Relaxed point defects in HfGe2 (Cmcm)

Each is one defect in a periodic cell, named by the atoms that it adds and removes. Nearby atoms may have rearranged, and its site needn't be the most stable one. Unless it was free, the lattice is the bulk crystal's, which may come from another functional.

One interstitial H atom (Ge8HHf4), relaxed in r2SCAN with the lattice free:
13
Lattice="7.5975 -0.0008 0.0044 11.3984 0.0223 3.7681 1.9 -7.6365 -0.0445" pbc="T T T"
Hf 9.485 -6.024 0.94
Hf 5.704 -5.991 1.025
Ge 7.611 -3.821 1.001
Ge 11.38 -3.823 1.008
Ge 9.497 -0.874 0.977
Ge 5.69 -0.818 1.029
Ge 11.374 -6.703 2.853
Ge 15.222 -6.675 2.885
Ge 17.093 -3.973 2.855
Ge 13.292 -3.8 2.867
Hf 11.396 -1.617 2.877
Hf 15.191 -1.634 2.865
H 17.098 -2.243 3.274

One interstitial B atom (BGe48Hf24), relaxed in r2SCAN with the lattice free:
73
Lattice="-11.4098 0 0 -5.7049 7.5134 7.5421 22.8195 0.0001 -15.0843" pbc="T T T"
Ge 9.507 0.878 -12.271
Ge 13.308 0.9 -12.271
Ge 17.116 0.9 -12.271
B 15.212 1.626 -12.271
Hf 7.61 1.585 -10.364
Hf 11.405 1.585 -10.364
Ge 9.507 3.734 -10.389
Ge 13.301 3.725 -10.331
Ge 17.124 3.725 -10.331
Hf 15.212 1.572 -10.053
Ge 9.507 0.877 -8.495
Ge 7.612 3.745 -8.492
Ge 11.403 3.745 -8.492
Hf 9.507 5.898 -8.507
Hf 13.307 5.899 -8.483
Hf 17.117 5.899 -8.483
Ge 5.775 0.824 -8.42
Ge 13.239 0.824 -8.42
Ge 15.212 3.789 -8.437
Hf -0.028 1.582 -6.587
Hf 3.802 1.58 -6.591
Hf 7.633 1.582 -6.587
Ge 1.892 3.733 -6.596
Ge 5.713 3.733 -6.596
Ge 9.507 3.749 -6.608
Ge 3.802 6.615 -6.609
Ge 7.606 6.61 -6.63
Ge 11.409 6.61 -6.63
Ge -1.902 0.859 -4.729
Ge 1.888 0.854 -4.729
Ge 5.717 0.854 -4.729
Ge -0.008 3.758 -4.729
Ge 3.802 3.755 -4.729
Ge 7.613 3.758 -4.729
Hf 1.893 5.892 -4.729
Hf 5.712 5.892 -4.729
Hf 9.507 5.896 -4.729
Hf -3.776 1.582 -2.871
Hf -0.028 1.582 -2.871
Hf 3.802 1.58 -2.868
Ge -1.902 3.749 -2.85
Ge 1.892 3.732 -2.863
Ge 5.713 3.732 -2.863
Ge -0.001 6.61 -2.829
Ge 3.802 6.615 -2.849
Ge 7.606 6.61 -2.829
Ge -5.634 0.824 -1.039
Ge 1.829 0.824 -1.039
Ge -1.902 0.877 -0.964
Ge -3.798 3.745 -0.966
Ge -0.007 3.745 -0.966
Ge 3.802 3.789 -1.021
Hf -1.902 5.898 -0.952
Hf 1.897 5.898 -0.975
Hf 5.707 5.898 -0.975
Hf -7.607 1.572 0.595
Hf -11.414 1.585 0.906
Hf -3.8 1.585 0.905
Ge -9.519 3.725 0.872
Ge -5.696 3.725 0.872
Ge -1.902 3.734 0.931
Ge -7.607 6.608 0.926
Ge -3.817 6.561 0.954
Ge 0.013 6.561 0.954
Ge -11.403 3.725 2.813
Ge -7.607 3.713 2.813
Ge -3.812 3.725 2.813
Hf -9.498 5.838 2.813
Hf -5.717 5.838 2.813
Hf -1.902 5.883 2.813
Ge -11.397 6.561 4.672
Ge -7.607 6.608 4.7
Ge -3.817 6.561 4.672

One interstitial Ni atom (Ge48Hf24Ni), relaxed in r2SCAN with the lattice free:
73
Lattice="-11.4078 0 0 -5.7039 7.5296 7.5127 22.8155 0 -15.0254" pbc="T T T"
Ge 9.519 0.879 -12.204
Ge 13.327 0.905 -12.218
Ge 17.118 0.905 -12.218
Hf 7.607 1.615 -10.344
Hf 11.43 1.615 -10.344
Hf 15.223 1.587 -10.31
Ge 9.519 3.773 -10.305
Ge 13.294 3.772 -10.32
Ge 17.151 3.772 -10.32
Ge 5.727 0.874 -8.456
Ge 9.519 0.942 -8.497
Ge 13.311 0.874 -8.456
Ge 15.223 3.768 -8.454
Hf 9.519 5.943 -8.458
Hf 13.319 5.932 -8.458
Hf 17.126 5.932 -8.458
Ge 7.627 3.783 -8.444
Ge 11.41 3.783 -8.444
Hf 0.007 1.631 -6.583
Hf 3.815 1.605 -6.583
Hf 7.622 1.631 -6.583
Ge 1.923 3.763 -6.583
Ge 5.707 3.763 -6.583
Ge 9.519 3.779 -6.583
Ge 3.815 6.631 -6.583
Ge 7.621 6.652 -6.583
Ge 11.417 6.652 -6.583
Ge -1.889 0.942 -4.668
Ge 1.903 0.874 -4.71
Ge 5.727 0.874 -4.71
Ge 0.002 3.783 -4.722
Ge 3.815 3.768 -4.712
Ge 7.627 3.783 -4.722
Hf 1.911 5.932 -4.708
Hf 5.718 5.932 -4.708
Hf 9.519 5.943 -4.708
Hf 3.815 1.587 -2.855
Ge -1.889 3.773 -2.861
Hf -3.801 1.615 -2.822
Hf 0.022 1.615 -2.822
Ge 1.886 3.772 -2.846
Ge 5.744 3.772 -2.846
Ge 0.01 6.64 -2.835
Ge 3.815 6.616 -2.822
Ge 7.619 6.64 -2.835
Ge 3.815 3.719 -1.157
Ge -1.889 0.879 -0.962
Ge -3.776 3.777 -0.972
Ge -0.002 3.777 -0.972
Hf -1.889 5.925 -0.958
Hf 1.898 5.932 -0.967
Hf 5.731 5.932 -0.967
Ge -5.697 0.905 -0.948
Ge 1.919 0.905 -0.948
Hf -11.417 1.58 0.93
Hf -7.593 1.612 0.93
Hf -3.769 1.58 0.93
Ge -9.681 3.696 0.93
Ge -5.505 3.696 0.93
Ge -1.889 3.749 0.93
Ni -7.593 4.61 0.93
Ge -3.791 6.618 0.93
Ge 0.013 6.618 0.93
Ge -7.593 6.875 0.93
Ge -11.41 3.777 2.832
Ge -3.776 3.777 2.832
Hf -9.509 5.932 2.826
Hf -5.676 5.932 2.826
Hf -1.889 5.925 2.817
Ge -7.593 3.719 3.017
Ge -11.398 6.64 4.694
Ge -7.593 6.616 4.682
Ge -3.788 6.64 4.694

One interstitial F atom (FGe48Hf24), relaxed in r2SCAN with the lattice free:
73
Lattice="-11.3934 0 0 -5.6967 7.5978 7.4848 22.7868 0 -14.9696" pbc="T T T"
Ge 9.474 0.873 -12.158
Ge 17.113 0.873 -12.158
Ge 13.293 0.683 -12.119
Hf 7.597 1.613 -10.291
Hf 11.41 1.612 -10.318
Hf 15.177 1.612 -10.318
Ge 9.51 3.765 -10.301
Ge 13.293 3.781 -10.317
Ge 17.077 3.765 -10.301
Ge 5.683 0.905 -8.439
Ge 9.511 0.905 -8.439
Ge 13.293 0.869 -8.436
Ge 7.597 3.768 -8.43
Ge 11.412 3.777 -8.437
Ge 15.175 3.777 -8.437
Hf 9.502 5.908 -8.434
Hf 13.293 5.94 -8.415
Hf 17.085 5.908 -8.434
Hf 0.01 1.609 -6.555
Hf 3.79 1.609 -6.555
Hf 7.597 1.605 -6.555
Ge 1.9 3.775 -6.555
Ge 5.688 3.759 -6.555
Ge 9.506 3.759 -6.555
Ge 7.597 6.63 -6.555
Ge 3.798 6.697 -6.555
Ge 11.395 6.697 -6.555
Ge -1.883 0.905 -4.67
Ge 1.9 0.869 -4.673
Ge 5.683 0.905 -4.67
Ge 0.019 3.777 -4.673
Ge 3.782 3.777 -4.673
Ge 7.597 3.768 -4.679
Hf 1.9 5.94 -4.694
Hf 5.692 5.908 -4.675
Hf 9.502 5.908 -4.675
Hf -3.797 1.613 -2.818
Hf 0.016 1.612 -2.791
Hf 3.784 1.612 -2.791
Ge -1.884 3.765 -2.808
Ge 1.9 3.781 -2.792
Ge 5.684 3.765 -2.808
Ge 7.597 6.605 -2.788
Ge -0.022 6.693 -2.825
Ge 3.822 6.693 -2.825
Ge 1.9 0.683 -0.99
Ge -5.674 0.873 -0.951
Ge -1.919 0.873 -0.951
Hf 1.9 6.055 -1.025
Ge -3.797 3.783 -0.939
Ge -0.024 3.802 -0.913
Ge 3.824 3.802 -0.913
Hf -1.894 5.95 -0.933
Hf 5.694 5.95 -0.933
Hf -11.531 1.555 0.93
Hf -7.456 1.555 0.93
Hf -3.797 1.601 0.93
F -9.493 2.365 0.93
Ge -5.679 3.785 0.93
Ge -1.914 3.785 0.93
Ge -9.493 4.336 0.93
Ge -3.797 6.688 0.93
Ge -7.596 6.751 0.93
Ge 0.003 6.751 0.93
Ge -11.417 3.802 2.773
Ge -7.57 3.802 2.773
Ge -3.797 3.783 2.799
Hf -5.699 5.95 2.793
Hf -1.894 5.95 2.793
Hf -9.493 6.055 2.886
Ge -3.797 6.605 4.649
Ge -11.415 6.693 4.686
Ge -7.571 6.693 4.686
